Relaxed structures from a DFT study of interstitial O in amorphous In-Ga-Zn oxide (In:Ga:Zn = 1:3:2)

They can include metastable forms and reference structures, such as a clean host or a free molecule. Learned potentials proposed many of the starting structures, and made any amorphous part.

A periodic cell (Ga36In12O97Zn24), relaxed in r2SCAN:
169
Lattice="12.8426 0 0 0 12.8426 0 0 0 12.8426" pbc="T T T"
O 8.314 11.796 0.103
In 2.222 3.138 0.221
O 7.076 1.371 0.289
Ga 5.965 2.865 0.333
O 4.045 8.587 0.315
Ga 10.121 12.063 0.281
Zn 10.183 7.743 0.369
O 6.419 9.851 0.38
In 8.868 2.589 0.454
In 3.543 6.457 0.478
Zn 12.073 2.851 0.64
Zn 0.145 5.96 0.564
O 7.32 4.072 0.707
O 0.832 12.058 0.652
O 10.446 3.783 0.954
O 1.668 6.939 1.218
O 4.449 3.039 1.305
O 0.675 4.127 1.325
O 11.308 6.512 1.343
O 9.763 9.396 1.278
In 4.519 10.481 1.303
O 2.295 1.308 1.363
In 7.342 6.091 1.35
Ga 7.241 12.716 1.423
Zn 1.113 8.651 1.639
Zn 7.837 9.52 1.714
O 10.819 11.961 1.96
O 5.442 12.542 2.002
Zn 4.193 1.228 2.099
Ga 10.518 5.117 2.241
O 4.255 5.79 2.313
O 6.987 7.838 2.346
O 8.864 1.393 2.412
O 2.58 10.212 2.399
Ga 1.088 11.306 2.356
O 12.702 9.905 2.463
Ga 10.89 10.117 2.485
O 11.902 1.911 2.695
O 7.805 11.422 2.679
Zn 1.011 1.592 2.789
O 8.812 5.502 2.778
Ga 10.574 0.703 2.904
Zn 5.135 4.071 2.929
Zn 0.645 4.798 3.147
O 5.133 9.787 3.283
O 6.312 2.446 3.353
O 1.188 12.626 3.601
Zn 6.046 11.452 3.717
O 11.534 4.698 3.777
Ga 3.31 6.127 3.827
O 3.514 1.705 3.901
Ga 8.069 2.175 3.926
O 1.494 6.322 3.926
Zn 5.902 7.921 3.883
O 1.113 3.098 4.074
O 10.143 10.009 4.147
O 6.32 5.259 4.242
Zn 8.928 11.549 4.346
Ga 8.151 5.178 4.5
In 3.402 9.719 4.465
O 10.187 0.194 4.592
Zn 12.017 2.923 4.551
O 3.775 4.445 4.579
Ga 2.652 0.106 4.694
O 4.487 12.291 4.723
O 8.913 3.515 4.848
O 4.017 7.579 4.755
In 5.437 1.323 4.942
O 11.805 7.497 4.884
O 1.438 9.258 5.039
Ga 0.784 7.554 5.113
Ga 2.644 3.025 5.187
O 7.262 11.436 5.338
Zn 11.012 5.789 5.369
Ga 10.871 8.966 5.447
O 7.535 1.358 5.534
O 7.019 8.315 5.489
O 9.134 6.269 5.62
Ga 5.382 4.587 5.769
O 2.504 11.388 5.814
O 2.295 1.286 6.062
Ga 6.615 9.934 6.205
O 4.787 10.006 6.24
Zn 11.12 0.227 6.267
O 4.91 2.817 6.302
Ga 0.839 10.668 6.327
O 12 2.218 6.444
O 12.044 9.804 6.529
Ga 8.315 7.584 6.587
O 1.496 6.95 6.705
Zn 3.478 7.24 6.696
Ga 4.194 11.697 6.734
Zn 8.101 3.026 6.779
O 1.833 3.65 6.827
O 7.009 4.647 6.78
O 9.643 8.823 6.829
O 11.979 5.075 6.895
O 12.819 12.346 6.854
O 5.429 0.228 7.043
O 4.496 5.615 7.059
Ga 1.016 1.961 7.18
In 7.616 12.754 7.159
O 9.642 12.362 7.339
Ga 11.367 3.53 7.698
Ga 0.526 5.876 7.843
O 7.445 10.52 7.784
Zn 9.747 10.524 7.785
Ga 5.288 1.864 7.941
O 9.557 3.489 8.027
Zn 3.217 4.4 8.054
O 7.437 7.52 8.23
O 1.169 10.108 8.15
O 7.147 1.865 8.257
O 3.746 8.264 8.312
Zn 12.404 8.933 8.265
In 6.319 5.746 8.368
O 3.669 11.488 8.479
Ga 2.87 9.854 8.745
O 0.935 1.292 8.868
O 4.113 2.906 8.901
O 12.395 7.145 8.877
In 12.7 12.157 8.919
O 1.789 5.276 9.055
O 11.261 10.344 9.175
O 12.069 3.585 9.362
In 6.988 9.299 9.392
Ga 9.171 4.088 9.722
O 4.765 5.759 9.738
Ga 4.192 7.524 9.943
O 5.272 0.774 10.026
O 11.495 0.753 9.993
O 7.54 5.061 10.019
Zn 7.124 1.556 10.245
Ga 12.797 2.155 10.222
O 8.435 0.054 10.321
O 10.098 5.579 10.299
Ga 11.63 6.574 10.453
O 3.426 9.801 10.486
O 6.207 10.954 10.483
In 4.286 11.773 10.548
Ga 4.285 2.233 10.584
O 5.849 8.103 10.633
O 8.69 9.921 10.559
O 0.903 11.469 10.647
Ga 10.495 9.733 10.748
Ga 9.911 1.042 10.779
Ga 1.826 5.69 10.818
O 8.938 2.663 10.905
O 1.881 12.552 10.864
Zn 8.539 6.414 11.05
O 2.804 7.237 11.119
Zn 5.811 5.104 11.234
Ga 7.763 11.426 11.235
O 10.887 8.055 11.324
O 5.712 3.159 11.361
O 0.121 5.853 11.472
O 3.089 1.708 11.782
Zn 2.497 9.032 11.93
O 0.363 2.394 11.994
O 11.139 11.01 11.988
O 2.897 4.796 12.058
Ga 0.129 10.89 12.276
Ga 5.819 8.294 12.491
O 10.26 1.01 12.636
O 0.764 9.255 12.604
Ga 2.338 0.15 12.684
O 5.668 6.379 12.735
O 8.357 7.182 12.691
O 3.774 11.802 12.659

A periodic cell (Ga36In12O97Zn24), relaxed in HSE06:
169
Lattice="12.8426 0 0 0 12.8426 0 0 0 12.8426" pbc="T T T"
O 8.28 11.761 0.054
In 2.205 3.138 0.193
O 7.087 1.364 0.346
Ga 5.982 2.861 0.344
O 4.011 8.574 0.303
Ga 10.079 12.05 0.286
Zn 10.2 7.747 0.382
O 6.374 9.822 0.415
In 8.874 2.579 0.512
In 3.534 6.45 0.496
Zn 0.148 5.963 0.561
Zn 12.083 2.866 0.659
O 7.329 4.071 0.707
O 0.841 12.062 0.652
O 10.45 3.79 0.948
O 1.665 6.956 1.202
O 2.293 1.323 1.337
O 4.466 3.035 1.305
O 0.688 4.133 1.326
In 7.357 6.092 1.341
O 9.761 9.402 1.285
In 4.476 10.461 1.3
Ga 7.149 12.629 1.344
O 11.312 6.505 1.354
Zn 1.125 8.676 1.625
Zn 7.829 9.486 1.707
O 10.782 11.97 1.958
O 5.385 12.504 1.974
Zn 4.176 1.236 2.092
Ga 10.518 5.113 2.243
O 4.238 5.788 2.321
O 7.006 7.809 2.369
O 2.565 10.199 2.397
Ga 1.089 11.311 2.352
O 8.942 1.494 2.457
O 12.695 9.927 2.458
Ga 10.887 10.13 2.487
O 7.779 11.442 2.65
O 11.936 1.902 2.699
Zn 1.042 1.599 2.795
O 8.808 5.483 2.776
Ga 10.593 0.716 2.911
Zn 5.122 4.068 2.939
Zn 0.642 4.804 3.152
O 5.106 9.779 3.28
O 6.314 2.45 3.361
O 1.222 12.627 3.588
Zn 6.03 11.44 3.707
O 11.528 4.697 3.782
Ga 3.308 6.126 3.839
O 3.514 1.707 3.902
Ga 8.068 2.197 3.935
O 1.496 6.335 3.923
Zn 5.901 7.92 3.89
O 1.126 3.11 4.077
O 10.141 10.003 4.143
O 6.316 5.258 4.263
Zn 8.924 11.553 4.315
Ga 8.146 5.19 4.498
In 3.401 9.706 4.476
O 10.214 0.167 4.584
Zn 12.038 2.925 4.55
O 3.772 4.448 4.59
Ga 2.664 0.107 4.698
O 4.499 12.313 4.728
O 4.014 7.574 4.763
In 5.441 1.333 4.93
O 8.885 3.533 4.881
O 11.81 7.506 4.903
Ga 0.788 7.558 5.119
O 1.452 9.256 5.05
Ga 2.646 3.025 5.193
O 7.264 11.427 5.32
Zn 11.01 5.8 5.376
O 7.529 1.35 5.521
O 7.019 8.323 5.495
Ga 10.877 8.98 5.45
O 9.124 6.277 5.622
Ga 5.381 4.594 5.782
O 2.513 11.39 5.813
O 2.285 1.285 6.054
Ga 6.612 9.94 6.198
O 4.788 10.018 6.223
Zn 11.114 0.212 6.272
O 4.912 2.816 6.287
Ga 0.853 10.669 6.343
O 12.008 2.222 6.449
O 12.063 9.799 6.524
Ga 8.318 7.599 6.584
O 1.496 6.939 6.702
Zn 3.476 7.223 6.708
Ga 4.202 11.702 6.734
Zn 8.111 3.042 6.787
O 1.846 3.632 6.835
O 6.992 4.641 6.808
O 9.644 8.836 6.826
O 11.984 5.077 6.901
O 12.812 12.332 6.877
O 5.434 0.229 7.047
O 4.495 5.604 7.077
In 7.611 12.753 7.125
Ga 1.016 1.958 7.181
O 9.621 12.357 7.334
Ga 11.371 3.534 7.699
Ga 0.525 5.881 7.848
O 7.421 10.518 7.779
Zn 9.733 10.526 7.811
Ga 5.303 1.879 7.908
O 9.567 3.495 8.038
Zn 3.22 4.375 8.073
O 1.194 10.097 8.147
O 7.147 1.858 8.242
O 7.433 7.52 8.222
O 3.768 8.267 8.312
Zn 12.418 8.947 8.268
In 6.332 5.747 8.379
O 3.7 11.478 8.48
Ga 2.891 9.854 8.741
O 0.919 1.292 8.865
O 4.136 2.872 8.909
O 12.4 7.152 8.877
In 12.683 12.176 8.929
O 1.786 5.27 9.057
O 11.274 10.354 9.18
O 12.077 3.582 9.356
In 6.981 9.284 9.376
Ga 9.181 4.092 9.731
O 4.787 5.753 9.74
Ga 4.197 7.505 9.931
O 11.491 0.764 10.008
O 7.553 5.072 10.026
O 5.301 0.741 10.091
Zn 7.14 1.56 10.222
Ga 12.796 2.16 10.222
O 8.455 0.066 10.3
O 10.114 5.579 10.291
Ga 11.634 6.583 10.449
O 3.411 9.816 10.485
O 8.709 9.927 10.489
O 6.218 10.921 10.482
Ga 4.311 2.204 10.593
O 5.838 8.109 10.628
In 4.309 11.749 10.552
Ga 10.507 9.737 10.745
O 0.873 11.508 10.657
Ga 9.911 1.06 10.793
Ga 1.822 5.693 10.816
O 8.936 2.667 10.901
O 1.856 12.541 10.864
Zn 8.569 6.413 11.055
O 2.801 7.234 11.086
Zn 5.824 5.099 11.242
Ga 7.788 11.429 11.162
O 10.88 8.059 11.317
O 5.713 3.154 11.379
O 0.122 5.869 11.466
O 3.077 1.718 11.765
Zn 2.47 9.01 11.901
O 0.354 2.414 11.989
O 11.122 11.011 11.997
O 2.878 4.814 12.075
Ga 0.114 10.911 12.281
Ga 5.775 8.294 12.48
O 10.218 0.994 12.646
O 0.751 9.279 12.595
O 3.766 11.794 12.645
Ga 2.343 0.153 12.667
O 5.664 6.387 12.743
O 8.384 7.16 12.704

A periodic cell (Ga36In12O97Zn24, charge -1, net moment 1 μB), relaxed in r2SCAN:
169
Lattice="12.8426 0 0 0 12.8426 0 0 0 12.8426" pbc="T T T"
In 2.167 3.129 0.153
O 7.046 1.423 0.345
O 4.18 8.715 0.336
O 6.556 10.055 0.267
Ga 10.255 12.208 0.338
In 8.822 2.641 0.36
Ga 5.906 2.88 0.378
Zn 10.141 7.766 0.396
O 8.439 11.97 0.402
Zn 0.13 5.863 0.535
In 3.546 6.539 0.461
Zn 11.953 2.804 0.636
O 0.713 12.051 0.567
O 7.264 4.094 0.748
O 10.366 3.813 1.009
O 1.626 6.968 1.141
O 2.211 1.286 1.246
O 4.369 3.025 1.338
O 0.613 4.08 1.338
O 11.321 6.52 1.347
Zn 0.777 8.584 1.329
In 4.474 10.635 1.288
In 7.295 6.091 1.37
O 9.702 9.291 1.496
Ga 7.322 0.045 1.631
Zn 7.817 9.637 1.825
Zn 4.065 1.192 2.042
O 5.424 12.576 1.975
O 6.769 7.943 2.125
O 10.862 12.007 2.052
Ga 1.02 11.358 2.241
Ga 10.476 5.163 2.259
O 4.224 5.836 2.307
O 12.708 9.876 2.363
O 2.628 10.492 2.434
O 8.768 1.313 2.462
Ga 10.911 10.163 2.497
Zn 0.938 1.634 2.703
O 11.803 1.946 2.747
O 8.774 5.605 2.815
O 7.741 11.432 2.824
Zn 5.053 4.064 2.93
Ga 10.524 0.698 3.018
Zn 0.568 4.812 3.137
O 5.061 9.82 3.25
O 6.256 2.427 3.356
O 1.045 12.673 3.539
O 11.47 4.737 3.806
Ga 3.242 6.146 3.805
Zn 5.77 8.001 3.771
Zn 5.965 11.453 3.76
O 3.416 1.712 3.86
O 1.424 6.343 3.898
Ga 7.998 2.15 3.962
O 1.046 3.118 4.053
O 6.295 5.213 4.242
O 10.365 10.211 4.231
In 3.253 9.801 4.409
Ga 8.122 5.139 4.515
Zn 8.91 11.511 4.461
Ga 2.499 0.136 4.644
Zn 11.961 2.938 4.56
O 3.727 4.462 4.559
O 10.113 0.257 4.714
O 3.885 7.637 4.707
O 4.358 12.289 4.673
O 8.882 3.479 4.849
In 5.326 1.314 4.913
O 11.785 7.544 4.948
Ga 0.773 7.563 5.131
O 1.265 9.328 5.079
Ga 2.575 3.056 5.152
Zn 10.96 5.842 5.384
O 7.168 11.303 5.364
O 7.449 1.309 5.535
O 6.784 8.241 5.469
Ga 10.9 9.024 5.498
O 9.067 6.254 5.639
Ga 5.367 4.562 5.771
O 2.347 11.471 5.815
O 2.197 1.335 6.029
O 4.549 10.024 6.197
O 4.871 2.813 6.287
Ga 6.379 9.844 6.252
Zn 11.095 0.262 6.392
Ga 0.731 10.674 6.436
O 11.979 2.25 6.48
Ga 8.202 7.611 6.505
O 9.376 8.998 6.511
O 1.506 6.944 6.7
Zn 3.494 7.237 6.674
Ga 4.045 11.757 6.692
Zn 8.079 2.922 6.827
O 1.827 3.722 6.813
O 6.979 4.536 6.822
O 11.955 5.124 6.882
O 11.862 9.825 6.856
O 5.297 0.254 6.972
O 4.512 5.616 7.041
O 12.766 12.332 7.043
In 7.509 12.602 7.071
Ga 1.001 2.063 7.208
O 9.563 12.302 7.324
Ga 11.321 3.594 7.693
Zn 9.944 10.51 7.671
O 6.999 10.551 7.83
Ga 5.293 1.864 7.925
Ga 0.521 5.887 7.862
O 9.526 3.466 8.064
Zn 3.231 4.425 8.053
O 1.319 10.029 8.119
O 7.425 7.523 8.179
O 7.152 1.621 8.268
O 3.893 8.222 8.28
In 6.336 5.751 8.363
O 3.633 11.538 8.487
Zn 12.576 8.999 8.611
Ga 3.038 9.806 8.625
O 1.053 1.45 8.921
O 4.194 2.966 8.901
O 12.401 7.145 8.912
O 1.843 5.348 9.053
In 0.153 12.282 9.128
O 9.523 9.443 9.185
O 12.157 3.728 9.287
In 7.338 9.341 9.459
Ga 9.142 4.085 9.769
O 4.825 5.887 9.753
O 11.527 0.877 9.938
O 12.068 10.412 9.884
Zn 7.079 0.592 10.009
O 5.171 0.752 9.987
Ga 4.355 7.679 10.008
O 7.524 5.054 10.05
Ga 12.783 2.293 10.204
O 10.079 5.605 10.294
O 3.613 9.713 10.393
Ga 11.624 6.581 10.492
O 6.441 11.216 10.467
In 4.409 11.684 10.504
Ga 4.256 2.243 10.585
O 8.663 12.664 10.63
O 6.035 8.245 10.703
Ga 9.975 1.064 10.836
Ga 1.887 5.779 10.814
Ga 10.535 9.728 10.806
O 1.234 12.106 10.917
O 9.129 2.723 10.996
Zn 8.528 6.445 11.052
Zn 5.768 5.125 11.245
O 2.925 7.287 11.171
O 8.661 9.702 11.257
O 10.947 8.033 11.437
O 5.482 3.252 11.486
O 0.162 5.856 11.451
O 2.877 1.668 11.58
Ga 7.661 11.169 11.815
Zn 2.639 9.138 11.931
Ga 0.139 10.964 11.919
O 0.291 2.477 11.983
O 2.862 4.833 12.089
O 11.113 10.989 12.156
O 0.853 9.366 12.388
Ga 2.125 0.124 12.46
O 3.643 11.811 12.492
Ga 5.99 8.324 12.602
O 10.409 1.142 12.716
O 5.649 6.417 12.737
O 8.305 7.182 12.714

A periodic cell (Ga36In12O97Zn24, charge -1, net moment 1 μB), relaxed in r2SCAN:
169
Lattice="12.8426 0 0 0 12.8426 0 0 0 12.8426" pbc="T T T"
In 2.158 3.137 0.16
O 7.055 1.42 0.336
O 6.521 10.089 0.259
Ga 10.249 12.191 0.303
In 8.833 2.643 0.367
Ga 5.915 2.877 0.375
Zn 10.166 7.771 0.358
O 4.159 8.707 0.368
O 8.439 11.957 0.39
Zn 0.124 5.856 0.524
In 3.548 6.522 0.467
Zn 11.959 2.798 0.664
O 0.735 12.1 0.676
O 7.275 4.081 0.762
O 10.373 3.82 1.021
O 1.623 6.958 1.132
O 2.227 1.308 1.26
O 4.384 3.031 1.342
O 0.615 4.089 1.345
In 7.326 6.084 1.34
O 11.331 6.537 1.347
In 4.475 10.646 1.29
Zn 0.773 8.557 1.388
O 9.714 9.319 1.427
Ga 7.328 0.047 1.622
Zn 7.831 9.672 1.779
O 6.747 7.964 2.015
O 10.865 11.996 2.019
O 5.427 12.582 1.968
Zn 4.083 1.207 2.062
Ga 10.482 5.18 2.262
O 4.228 5.835 2.314
Ga 1.037 11.343 2.331
O 12.701 9.878 2.386
O 8.777 1.313 2.46
Ga 10.894 10.158 2.488
O 2.64 10.477 2.456
Zn 0.957 1.627 2.727
O 11.819 1.934 2.737
O 8.781 5.636 2.818
O 7.75 11.44 2.812
Zn 5.068 4.066 2.932
Ga 10.533 0.687 2.997
Zn 0.58 4.819 3.147
O 5.087 9.82 3.236
O 6.265 2.415 3.369
O 1.059 12.675 3.595
Zn 5.807 8.007 3.723
O 11.479 4.741 3.803
Ga 3.256 6.147 3.818
Zn 5.979 11.459 3.75
O 3.428 1.706 3.877
O 1.438 6.357 3.897
Ga 8.01 2.147 3.967
O 1.052 3.12 4.061
O 6.301 5.214 4.237
O 10.286 10.154 4.196
In 3.296 9.781 4.419
Ga 8.128 5.146 4.517
Zn 8.91 11.519 4.47
Zn 11.963 2.939 4.562
O 3.729 4.456 4.563
Ga 2.532 0.134 4.679
O 10.14 0.235 4.695
O 3.928 7.626 4.713
O 4.378 12.277 4.676
O 8.896 3.487 4.835
In 5.346 1.301 4.93
O 11.789 7.55 4.922
Ga 0.775 7.581 5.128
O 1.322 9.329 5.084
Ga 2.576 3.053 5.17
Zn 10.966 5.851 5.382
O 6.875 8.289 5.379
O 7.175 11.326 5.358
Ga 10.877 9.021 5.485
O 7.478 1.313 5.554
O 9.07 6.256 5.647
Ga 5.367 4.555 5.765
O 2.384 11.47 5.85
O 2.215 1.339 6.051
Ga 6.41 9.844 6.223
O 4.578 9.999 6.188
O 4.87 2.807 6.29
Zn 11.093 0.234 6.391
Ga 0.761 10.706 6.44
O 11.976 2.247 6.479
Ga 8.22 7.633 6.506
O 9.441 8.977 6.611
O 1.506 6.949 6.696
Zn 3.496 7.245 6.684
O 11.932 9.828 6.743
Ga 4.084 11.724 6.718
Zn 8.085 2.916 6.83
O 1.809 3.709 6.83
O 6.976 4.522 6.815
O 11.955 5.124 6.878
O 5.307 0.248 6.979
O 4.502 5.609 7.034
O 12.788 12.367 7.038
In 7.54 12.583 7.091
Ga 0.99 2.029 7.221
O 9.585 12.24 7.323
Ga 11.328 3.591 7.692
Ga 0.532 5.872 7.849
O 6.94 10.568 7.822
Ga 5.296 1.861 7.926
Zn 10.112 10.503 7.862
O 9.531 3.464 8.066
Zn 3.225 4.413 8.051
O 7.307 7.546 8.109
O 1.265 10.09 8.192
O 7.153 1.616 8.277
In 6.314 5.74 8.347
O 3.836 8.227 8.31
Zn 12.526 8.983 8.505
O 3.646 11.513 8.503
Ga 2.986 9.809 8.676
O 1.045 1.426 8.942
O 4.199 2.965 8.903
O 12.42 7.15 8.895
O 1.85 5.352 9.052
In 0.083 12.269 9.145
O 9.367 9.251 9.182
O 12.173 3.734 9.282
In 7.247 9.344 9.446
O 11.656 10.493 9.469
Ga 9.145 4.101 9.763
O 4.814 5.887 9.753
O 11.502 0.907 9.926
Zn 7.064 0.6 10.015
O 5.158 0.749 10.004
O 7.522 5.07 10.03
Ga 4.34 7.673 10.027
Ga 12.78 2.296 10.21
O 10.081 5.635 10.258
O 3.579 9.722 10.434
Ga 11.63 6.597 10.47
O 6.425 11.219 10.457
In 4.4 11.682 10.518
Ga 4.25 2.246 10.588
O 8.651 12.676 10.625
O 6.006 8.249 10.742
Ga 9.957 1.083 10.83
Ga 1.881 5.776 10.812
Ga 10.482 9.729 10.758
O 9.13 2.749 11.003
Zn 8.521 6.48 11.001
O 1.137 12.075 10.966
Zn 5.77 5.127 11.236
O 2.912 7.283 11.188
O 8.661 9.722 11.258
O 0.153 5.856 11.44
O 11.002 8.076 11.411
O 5.482 3.253 11.486
O 2.86 1.671 11.574
Ga 7.648 11.168 11.8
O 0.284 2.468 11.996
Zn 2.619 9.119 11.968
O 2.859 4.826 12.084
Ga 0.161 11.009 12.127
O 11.149 11.02 12.067
O 0.832 9.369 12.438
Ga 2.128 0.151 12.482
O 3.615 11.818 12.501
O 10.402 1.134 12.71
O 5.652 6.4 12.739
O 8.354 7.151 12.695
Ga 5.973 8.322 12.664

A periodic cell (Ga36In12O97Zn24, charge -1, net moment 1 μB), relaxed in HSE06:
169
Lattice="12.8426 0 0 0 12.8426 0 0 0 12.8426" pbc="T T T"
In 2.131 3.139 0.145
O 6.522 10.052 0.246
Ga 10.22 12.188 0.3
O 7.069 1.449 0.365
In 8.827 2.664 0.353
Ga 5.922 2.897 0.377
Zn 10.188 7.767 0.371
O 4.14 8.719 0.355
O 8.413 11.954 0.376
Zn 0.138 5.865 0.525
In 3.549 6.52 0.474
Zn 11.956 2.803 0.677
O 7.273 4.117 0.726
O 0.757 12.108 0.684
O 10.363 3.805 1.037
O 1.633 6.982 1.114
O 2.23 1.329 1.251
O 0.613 4.093 1.347
In 7.341 6.114 1.323
In 4.464 10.643 1.291
O 4.406 3.033 1.352
O 11.337 6.518 1.355
Zn 0.793 8.586 1.391
O 9.732 9.331 1.413
Ga 7.323 0.045 1.621
Zn 7.834 9.637 1.776
O 10.847 11.999 2.009
O 5.424 12.573 1.951
Zn 4.088 1.22 2.068
O 6.797 7.942 2.093
Ga 10.481 5.171 2.267
O 4.219 5.833 2.312
Ga 1.05 11.348 2.336
O 12.704 9.897 2.395
O 8.771 1.3 2.482
Ga 10.898 10.167 2.485
O 2.64 10.466 2.459
Zn 0.97 1.628 2.735
O 11.824 1.919 2.748
O 8.776 5.613 2.806
O 7.743 11.43 2.797
Zn 5.059 4.061 2.948
Ga 10.527 0.685 2.996
Zn 0.575 4.82 3.157
O 5.073 9.819 3.228
O 6.26 2.394 3.38
O 1.085 12.677 3.592
Zn 5.815 8.013 3.749
Zn 5.975 11.451 3.738
O 11.473 4.737 3.811
Ga 3.262 6.145 3.82
O 3.428 1.71 3.886
O 1.448 6.365 3.885
Ga 8 2.139 3.975
O 1.055 3.125 4.065
O 10.278 10.132 4.184
O 6.299 5.189 4.261
In 3.303 9.774 4.42
Zn 8.908 11.508 4.445
Ga 8.127 5.143 4.5
Zn 11.972 2.935 4.562
O 3.725 4.459 4.573
Ga 2.543 0.137 4.686
O 10.152 0.213 4.69
O 3.932 7.622 4.714
O 4.385 12.293 4.675
O 8.875 3.483 4.835
In 5.343 1.305 4.938
O 11.803 7.55 4.932
Ga 0.787 7.58 5.124
O 1.349 9.322 5.096
Ga 2.573 3.052 5.175
Zn 10.965 5.859 5.392
O 6.891 8.31 5.394
O 7.176 11.339 5.35
Ga 10.889 9.022 5.478
O 7.471 1.317 5.565
O 9.058 6.248 5.642
Ga 5.367 4.553 5.782
O 2.392 11.473 5.851
O 2.204 1.338 6.046
Ga 6.417 9.863 6.218
O 4.589 10.013 6.172
O 4.867 2.804 6.288
Zn 11.087 0.219 6.395
O 11.98 2.251 6.486
Ga 8.232 7.638 6.502
Ga 0.774 10.712 6.451
O 9.478 8.948 6.625
O 1.507 6.93 6.684
Zn 3.493 7.23 6.684
O 11.95 9.835 6.721
Ga 4.088 11.725 6.719
Zn 8.092 2.925 6.831
O 1.815 3.692 6.836
O 6.957 4.504 6.852
O 11.954 5.128 6.893
O 5.301 0.25 6.98
O 4.503 5.602 7.048
O 12.783 12.359 7.058
In 7.542 12.59 7.077
Ga 0.988 2.021 7.223
O 9.572 12.238 7.331
Ga 11.332 3.591 7.696
O 6.959 10.579 7.811
Ga 5.3 1.866 7.911
Ga 0.534 5.878 7.853
Zn 10.102 10.496 7.862
O 9.538 3.464 8.073
Zn 3.225 4.395 8.06
O 7.305 7.546 8.098
O 1.267 10.091 8.194
O 7.14 1.599 8.278
O 3.822 8.233 8.302
In 6.328 5.747 8.351
Zn 12.521 8.993 8.485
O 3.667 11.5 8.502
Ga 2.981 9.814 8.68
O 1.02 1.419 8.941
O 4.196 2.933 8.907
O 12.435 7.16 8.896
O 1.847 5.347 9.055
O 9.348 9.198 9.189
In 0.055 12.275 9.156
O 12.17 3.721 9.284
In 7.233 9.351 9.422
O 11.623 10.493 9.452
O 4.834 5.879 9.749
Ga 9.157 4.11 9.763
O 11.489 0.905 9.942
Zn 7.054 0.606 10.016
O 7.542 5.089 10.032
Ga 4.324 7.65 9.995
O 5.154 0.729 10.061
Ga 12.769 2.289 10.213
O 10.105 5.637 10.24
O 3.554 9.732 10.433
Ga 11.643 6.607 10.465
O 6.416 11.191 10.458
In 4.403 11.666 10.522
Ga 4.252 2.235 10.597
O 8.636 12.686 10.631
O 5.978 8.262 10.692
Ga 9.942 1.085 10.837
Ga 1.879 5.772 10.814
Ga 10.493 9.732 10.769
O 9.135 2.76 11.003
Zn 8.564 6.496 10.988
O 1.11 12.089 10.969
Zn 5.799 5.132 11.237
O 2.918 7.273 11.173
O 8.67 9.735 11.211
O 0.158 5.87 11.439
O 11.007 8.078 11.407
O 5.464 3.263 11.495
O 2.844 1.683 11.57
Ga 7.644 11.149 11.79
Zn 2.594 9.098 11.947
O 0.268 2.482 11.995
O 2.838 4.835 12.106
Ga 0.157 11.032 12.144
O 11.148 11.037 12.065
O 0.822 9.393 12.444
Ga 2.138 0.156 12.481
O 3.617 11.821 12.498
Ga 5.915 8.349 12.586
O 10.369 1.129 12.711
O 5.652 6.444 12.728
O 8.396 7.129 12.693
